Relaxed crystal structures

Ga(SH)S (Pna21), relaxed in r2SCAN+rVV10:
{"group": "Pna2_1", "cell": {"a": 6.452, "b": 7.801, "c": 5.945}, "sites": [["Ga", "4a", 0.0635, 0.1126, 0], ["H", "4a", 0.1224, 0.6765, 0.1608], ["S", "4a", 0.0769, 0.1278, 0.3736], ["S", "4a", 0.0876, 0.6297, 0.3776]]}

Ga(SH)S (Pca21), relaxed in r2SCAN+rVV10:
{"group": "Pca2_1", "cell": {"a": 6.455, "b": 7.757, "c": 5.965}, "sites": [["Ga", "4a", 0.075, 0.1294, 0], ["S", "4a", 0.0797, 0.1252, 0.3894], ["S", "4a", 0.9194, 0.3648, 0.8786], ["H", "4a", -0.0349, 0.4559, 1.0663]]}
